Relaxed structures: Immm K2PtS2(013) on P3121 GeO2(10-10)

2 cells of K2PtS2(013) on 3 of GeO2(10-10), with [100] along [1-21-3]; the film is strained by +4.1% and −3.9% in the plane and +0.5% along its normal. The learned potential PET-MAD placed the film on the substrate, for up to three pairs of terminations. DFT then relaxed up to 6 Å on each side of the interface, with the rest of the substrate held and the rest of the film rigid, and the same atoms of each slab alone.

The interface (45 Ge, 32 K, 90 O, 16 Pt and 32 S atoms), relaxed in r2SCAN+rVV10:
215
Lattice="4.9275 5.6507 0 -9.855 5.6507 0 0 0 56" pbc="T T F"
O -0.931 3.271 6.68
O -6.404 6.112 6.718
O -1.477 6.112 6.718
O 3.451 6.112 6.718
O -5.859 8.922 6.68
O -0.931 8.922 6.68
Ge -0.778 1.807 7.615
Ge -6.487 4.598 7.613
Ge -1.559 4.598 7.613
Ge 3.368 4.598 7.613
Ge -5.705 7.457 7.615
Ge -0.778 7.457 7.615
O 0.873 1.37 7.966
O -4.054 7.021 7.966
O 0.873 7.021 7.966
O -3.205 4.316 8.096
O 1.723 4.316 8.096
O -3.205 9.967 8.096
Ge -8.937 5.572 8.981
Ge -4.01 5.572 8.981
Ge 0.918 5.572 8.981
O -5.631 4.963 9.141
O -0.703 4.963 9.141
O 4.224 4.963 9.141
O -1.465 2.228 9.159
O -6.392 7.878 9.159
O -1.465 7.878 9.159
O -8.24 6.046 10.489
O -3.313 6.046 10.489
O 1.615 6.046 10.489
Ge -2.271 1.8 10.636
Ge -7.198 7.45 10.636
Ge -2.271 7.451 10.636
O -3.218 3.216 10.986
O 1.709 3.216 10.986
O -3.218 8.867 10.986
O -1.168 1.395 11.94
O -6.095 7.046 11.94
O -1.168 7.046 11.94
O -5.486 4.255 12.292
O -0.559 4.255 12.292
O -5.486 9.906 12.292
Ge -3.827 3.767 12.526
Ge 1.1 3.767 12.526
Ge -3.827 9.418 12.526
Ge -6.291 5.651 12.983
Ge -1.364 5.651 12.983
Ge 3.564 5.651 12.983
O -7.95 5.162 13.217
O -3.022 5.162 13.217
O 1.905 5.162 13.217
O -3.632 2.372 13.569
O 1.296 2.372 13.569
O -3.632 8.023 13.569
O -0.737 0.488 14.537
O -5.665 6.139 14.537
O -0.737 6.139 14.537
Ge 0.264 1.884 14.888
Ge -4.664 7.534 14.888
Ge 0.264 7.534 14.888
O -5.665 3.279 15.24
O -0.737 3.279 15.24
O -5.665 8.93 15.24
O -8.559 7.046 16.208
O -3.632 7.046 16.208
O 1.296 7.046 16.208
O -3.022 4.255 16.559
O 1.905 4.255 16.559
O -3.022 9.906 16.559
Ge -6.291 3.767 16.794
Ge -1.364 3.767 16.794
Ge -6.291 9.418 16.794
Ge -8.755 5.651 17.25
Ge -3.827 5.651 17.25
Ge 1.1 5.651 17.25
O -5.486 5.162 17.485
O -0.559 5.162 17.485
O 4.369 5.162 17.485
O -1.168 2.372 17.836
O -6.095 8.023 17.836
O -1.168 8.023 17.836
O -8.129 6.139 18.804
O -3.201 6.139 18.804
O 1.727 6.139 18.804
Ge -2.2 1.884 19.156
Ge -7.128 7.534 19.156
Ge -2.2 7.534 19.156
O -3.201 3.279 19.508
O 1.727 3.279 19.508
O -3.201 8.93 19.508
O -1.168 1.395 20.475
O -6.095 7.046 20.475
O -1.168 7.046 20.475
O -5.486 4.255 20.827
O -0.559 4.255 20.827
O -5.486 9.906 20.827
Ge -3.827 3.767 21.061
Ge 1.1 3.767 21.061
Ge -3.827 9.418 21.061
Ge -6.283 5.641 21.49
Ge -1.362 5.65 21.509
Ge 3.589 5.654 21.523
O -7.951 5.186 21.698
O -3.027 5.181 21.71
O 1.918 5.196 21.69
O -3.695 2.427 22.168
O -3.709 8.072 22.175
O 1.178 2.581 22.342
O -0.6 0.418 23.041
O -5.643 6.114 23.028
O -0.694 6.105 23.038
Ge -4.775 7.571 23.461
Ge 0.176 7.566 23.471
O -0.997 8.867 23.681
O -5.946 8.824 23.818
Ge 0.604 2.896 23.965
O -1.065 3.308 24.132
Ge -9.552 5.599 24.457
O -3.415 9.979 24.502
O 1.558 4.181 24.792
O 1.153 7.151 24.837
O 1.055 1.469 24.902
O -3.859 7.152 24.894
Ge -6.708 3.981 25.025
O -3.366 4.332 25.289
Ge -6.638 9.288 25.391
O -5.982 5.44 25.629
Ge -1.661 3.985 25.679
O 4.071 5.185 25.706
Ge -4.256 5.729 25.843
O -0.874 5.565 25.886
Ge 0.907 5.849 26.043
O -1.617 8.441 26.351
O -6.749 8.403 26.794
O -1.373 3.091 27.1
K 0.91 1.753 27.701
S -1.657 8.659 27.993
S -4.019 5.847 28.055
K 3.331 4.686 28.504
K -3.296 2.654 28.729
Pt -6.236 5.205 28.753
K -0.93 5.326 28.776
Pt -3.77 8.09 28.767
S -3.482 10.31 29.512
S -5.911 7.392 29.677
S -1.398 1.221 30.873
S 1.062 4.046 30.856
Pt -1.185 3.505 31.53
K -4.033 5.899 31.511
Pt 1.277 6.332 31.512
K -1.604 8.757 31.468
K -8.169 6.809 31.792
K -5.682 9.612 31.859
S -3.431 2.964 32.17
S -0.964 5.798 32.165
S -6.177 5.196 33.811
S -3.713 8.022 33.811
K -1.521 1.436 34.214
K 0.943 4.261 34.214
Pt -5.976 7.494 34.43
Pt -3.512 10.319 34.43
K -3.033 5.074 34.651
K -0.569 7.899 34.651
S -8.236 6.962 35.057
S -5.772 9.787 35.057
S -1.139 3.492 36.667
S 1.324 6.317 36.667
K -6.339 5.382 37.07
K -3.875 8.207 37.07
Pt -3.402 2.964 37.286
Pt -0.938 5.79 37.286
K -0.46 0.544 37.506
K 2.004 3.369 37.506
S -3.199 5.257 37.912
S -0.735 8.083 37.912
S -5.957 7.438 39.522
S -3.493 10.264 39.522
K -1.301 3.678 39.925
K 1.162 6.503 39.925
Pt -8.22 6.911 40.141
Pt -5.756 9.736 40.141
K -5.277 4.49 40.361
K -2.813 7.316 40.361
S -0.625 0.728 40.768
S 1.839 3.553 40.768
S -3.384 2.908 42.378
S -0.92 5.734 42.378
K -6.119 7.624 42.781
K -3.655 10.449 42.781
Pt -3.183 5.206 42.997
Pt -0.719 8.031 42.997
K -0.24 2.786 43.217
K 2.224 5.611 43.217
S -5.443 4.674 43.623
S -2.979 7.499 43.623
S -8.197 6.909 45.2
S -5.733 9.734 45.2
K -3.503 3.094 45.599
K -1.04 5.92 45.599
Pt -0.555 0.694 45.95
Pt 1.909 3.52 45.95
K -4.984 6.737 46.011
K -2.52 9.562 46.011
S -0.291 2.933 46.719
S 2.173 5.759 46.719
S -3.089 5.2 47.945
S -0.625 8.025 47.945
K -7.974 6.924 48.397
K -5.51 9.749 48.397
Pt -5.327 4.656 48.599
Pt -2.863 7.482 48.599
K -2.637 2.375 48.851
K -0.173 5.2 48.851
S -5.075 6.917 49.287
S -2.611 9.742 49.287

The strained slab of Immm K2PtS2(013) alone (32 K, 16 Pt and 32 S atoms), relaxed in r2SCAN+rVV10:
80
Lattice="4.9275 5.6507 0 -9.855 5.6507 0 0 0 34.56" pbc="T T F"
S -4.055 5.804 6.716
S -1.592 8.63 6.715
K 0.959 1.822 7.085
K 3.423 4.647 7.086
Pt -6.265 5.24 7.419
Pt -3.802 8.065 7.419
K -3.632 2.983 7.571
K -1.168 5.809 7.572
S -6.038 7.519 8.089
S -3.575 10.344 8.088
S -1.459 1.301 9.26
S 1.005 4.126 9.26
Pt -1.194 3.543 10.037
K -4.143 5.968 9.958
Pt 1.27 6.369 10.037
K -1.68 8.794 9.958
K -8.099 6.8 10.376
K -5.634 9.626 10.376
S -3.398 2.97 10.801
S -0.935 5.796 10.802
S -6.162 5.213 12.374
S -3.698 8.038 12.374
K -1.506 1.452 12.777
K 0.958 4.278 12.777
Pt -5.961 7.511 12.993
Pt -3.497 10.336 12.993
K -3.018 5.091 13.214
K -0.554 7.916 13.214
S -8.221 6.979 13.62
S -5.757 9.804 13.62
S -1.124 3.509 15.23
S 1.339 6.334 15.23
K -6.324 5.399 15.633
K -3.86 8.224 15.633
Pt -3.387 2.981 15.849
Pt -0.923 5.806 15.849
K -0.445 0.561 16.069
K 2.019 3.386 16.069
S -3.184 5.274 16.475
S -0.72 8.099 16.475
S -5.942 7.455 18.085
S -3.478 10.28 18.085
K -1.286 3.694 18.488
K 1.177 6.52 18.488
Pt -8.205 6.927 18.704
Pt -5.741 9.753 18.704
K -5.262 4.507 18.925
K -2.799 7.332 18.925
S -0.61 0.744 19.331
S 1.854 3.57 19.331
S -3.369 2.925 20.941
S -0.905 5.75 20.941
K -6.104 7.641 21.344
K -3.64 10.466 21.344
Pt -3.168 5.223 21.56
Pt -0.704 8.048 21.56
K -0.225 2.803 21.78
K 2.239 5.628 21.78
S -5.428 4.69 22.186
S -2.964 7.516 22.186
S -8.182 6.926 23.763
S -5.718 9.751 23.763
K -3.488 3.111 24.163
K -1.025 5.936 24.163
Pt -0.54 0.711 24.513
Pt 1.924 3.536 24.513
K -4.969 6.753 24.574
K -2.505 9.579 24.574
S -0.276 2.95 25.282
S 2.188 5.775 25.282
S -3.074 5.217 26.508
S -0.61 8.042 26.508
K -7.959 6.94 26.96
K -5.495 9.766 26.96
Pt -5.312 4.673 27.162
Pt -2.848 7.498 27.162
K -2.622 2.392 27.414
K -0.158 5.217 27.414
S -5.06 6.934 27.851
S -2.596 9.759 27.851

The interface (45 Ge, 32 K, 90 O, 16 Pt and 32 S atoms), relaxed in r2SCAN+rVV10:
215
Lattice="4.9275 5.6507 0 -9.855 5.6507 0 0 0 57.6" pbc="T T F"
O 1.283 1.756 7.153
O -3.645 7.407 7.153
O 1.282 7.407 7.153
O -3.048 4.441 7.558
O 1.879 4.442 7.558
O -3.048 10.092 7.558
Ge -8.735 6.028 8.034
Ge -3.807 6.028 8.034
Ge 1.12 6.028 8.034
Ge -6.495 4.082 8.295
Ge -1.567 4.082 8.295
Ge 3.36 4.082 8.295
O -5.455 5.41 8.408
O -0.527 5.41 8.408
O 4.401 5.41 8.408
O -1.136 2.586 8.987
O -6.064 8.236 8.987
O -1.136 8.236 8.987
O -8.028 6.108 9.711
O -3.101 6.108 9.711
O 1.827 6.108 9.711
Ge -2.217 1.862 10.205
Ge -7.145 7.513 10.205
Ge -2.217 7.513 10.205
O -3.201 3.269 10.57
O 1.727 3.269 10.57
O -3.201 8.92 10.57
O -1.175 1.383 11.515
O -6.102 7.033 11.515
O -1.175 7.033 11.515
O -5.481 4.265 11.872
O -0.553 4.265 11.872
O -5.481 9.915 11.872
Ge -3.828 3.767 12.12
Ge 1.099 3.767 12.12
Ge -3.828 9.418 12.12
Ge -6.291 5.651 12.571
Ge -1.364 5.651 12.571
Ge 3.564 5.651 12.571
O -7.95 5.162 12.805
O -3.022 5.162 12.805
O 1.905 5.162 12.805
O -3.632 2.372 13.157
O 1.296 2.372 13.157
O -3.632 8.023 13.157
O -0.737 0.488 14.124
O -5.665 6.139 14.124
O -0.737 6.139 14.124
Ge 0.264 1.884 14.476
Ge -4.664 7.534 14.476
Ge 0.264 7.534 14.476
O -5.665 3.279 14.828
O -0.737 3.279 14.828
O -5.665 8.93 14.828
O -8.559 7.046 15.795
O -3.632 7.046 15.795
O 1.296 7.046 15.795
O -3.022 4.255 16.147
O 1.905 4.255 16.147
O -3.022 9.906 16.147
Ge -6.291 3.767 16.381
Ge -1.364 3.767 16.381
Ge -6.291 9.418 16.381
Ge -8.755 5.651 16.838
Ge -3.827 5.651 16.838
Ge 1.1 5.651 16.838
O -5.486 5.162 17.072
O -0.559 5.162 17.072
O 4.369 5.162 17.072
O -1.168 2.372 17.424
O -6.095 8.023 17.424
O -1.168 8.023 17.424
O -8.129 6.139 18.391
O -3.201 6.139 18.391
O 1.727 6.139 18.391
Ge -2.2 1.884 18.743
Ge -7.128 7.534 18.743
Ge -2.2 7.534 18.743
O -3.201 3.279 19.095
O 1.727 3.279 19.095
O -3.201 8.93 19.095
O -1.168 1.395 20.062
O -6.095 7.046 20.062
O -1.168 7.046 20.062
O -5.486 4.255 20.414
O -0.559 4.255 20.414
O -5.486 9.906 20.414
Ge -3.827 3.767 20.649
Ge 1.1 3.767 20.649
Ge -3.827 9.418 20.649
Ge -6.291 5.651 21.105
Ge -1.364 5.651 21.105
Ge 3.564 5.651 21.105
O -7.95 5.162 21.339
O -3.022 5.162 21.339
O 1.905 5.162 21.339
O -3.632 2.372 21.691
O 1.296 2.372 21.691
O -3.632 8.023 21.691
O -0.746 0.485 22.653
O -5.626 6.132 22.655
O -0.781 6.183 22.657
Ge 0.187 1.934 22.959
Ge -4.669 7.552 23.048
Ge 0.238 7.564 22.984
O -5.614 3.395 23.241
O -0.857 3.297 23.276
O -5.836 8.852 23.302
O 1.232 7.093 24.322
O -3.114 10.049 24.305
O 1.096 1.457 24.362
O 1.734 4.22 24.615
O -3.092 4.303 24.631
O -3.898 7.181 24.562
Ge -6.457 3.803 24.691
Ge -6.508 9.275 24.848
Ge -1.413 3.795 24.852
Ge -8.983 5.592 25.203
Ge 1.031 5.671 25.332
O 4.213 4.996 25.546
O -0.637 5.218 25.503
O -5.631 5.072 25.748
O -1.531 8.025 25.679
O -1.337 2.511 26.027
Ge -3.871 4.662 26.147
O -6.365 8.024 26.066
Ge -3.209 7.632 26.167
O -8.244 5.944 26.737
O 1.821 6.12 26.799
Ge -6.583 6.476 26.848
O -3.248 6.041 26.97
O -3.868 3.261 27.183
Ge -2.524 2.063 27.292
O -3.705 8.764 27.3
O -6.064 6.298 28.417
K -5.733 9.894 28.413
K -1.346 9.191 29.113
S -1.419 1.745 29.158
S 1.105 4.454 29.345
K -3.864 6.471 29.643
Pt -1.142 3.976 29.907
Pt 1.306 6.769 29.915
K -8.04 7.179 30.116
S -3.409 3.441 30.592
S -0.873 6.215 30.581
S -3.699 8.562 31.95
S -6.127 5.681 32.051
K 1.1 4.694 32.529
K -1.462 1.899 32.559
Pt -8.384 5.152 32.69
Pt -5.913 7.987 32.672
K -3.034 5.578 32.947
K -0.591 8.4 32.9
S -8.156 7.432 33.368
S -5.685 10.256 33.353
S -1.06 3.994 34.927
S 1.403 6.819 34.927
K -6.26 5.884 35.33
K -3.796 8.709 35.33
Pt -3.323 3.466 35.546
Pt -0.859 6.291 35.546
K -0.38 1.046 35.766
K 2.083 3.871 35.766
S -3.12 5.759 36.172
S -0.656 8.584 36.172
S -8.342 5.114 37.782
S -5.878 7.94 37.782
K -1.222 4.179 38.185
K 1.241 7.005 38.185
Pt -8.141 7.412 38.401
Pt -5.677 10.238 38.401
K -5.198 4.992 38.622
K -2.734 7.817 38.622
S -0.546 1.229 39.028
S 1.918 4.055 39.028
S -3.304 3.41 40.638
S -0.841 6.235 40.638
K -8.504 5.3 41.041
K -6.04 8.126 41.041
Pt -3.103 5.708 41.257
Pt -0.64 8.533 41.257
K -0.161 3.288 41.477
K 2.303 6.113 41.477
S -5.364 5.176 41.883
S -2.9 8.001 41.883
S -8.122 7.356 43.493
S -5.659 10.182 43.493
K -3.466 3.596 43.896
K -1.003 6.421 43.896
Pt -0.53 1.178 44.112
Pt 1.934 4.003 44.112
K -7.442 4.408 44.333
K -4.979 7.234 44.333
S -0.326 3.471 44.739
S 2.137 6.296 44.739
S -3.08 5.706 46.316
S -0.617 8.531 46.316
K 1.613 1.891 46.715
K 4.077 4.717 46.715
K -2.331 2.708 47.127
Pt -5.294 5.142 47.065
K 0.132 5.534 47.127
Pt -2.83 7.967 47.065
S -7.494 4.556 47.835
S -5.03 7.381 47.835
S -0.436 1.172 49.061
S 2.027 3.997 49.061
K -2.858 5.721 49.513
K -0.394 8.546 49.513
Pt -0.21 3.454 49.715
Pt 2.253 6.279 49.715
K -7.375 6.823 49.966
K -4.912 9.648 49.966
S -2.423 2.889 50.403
S 0.041 5.714 50.403
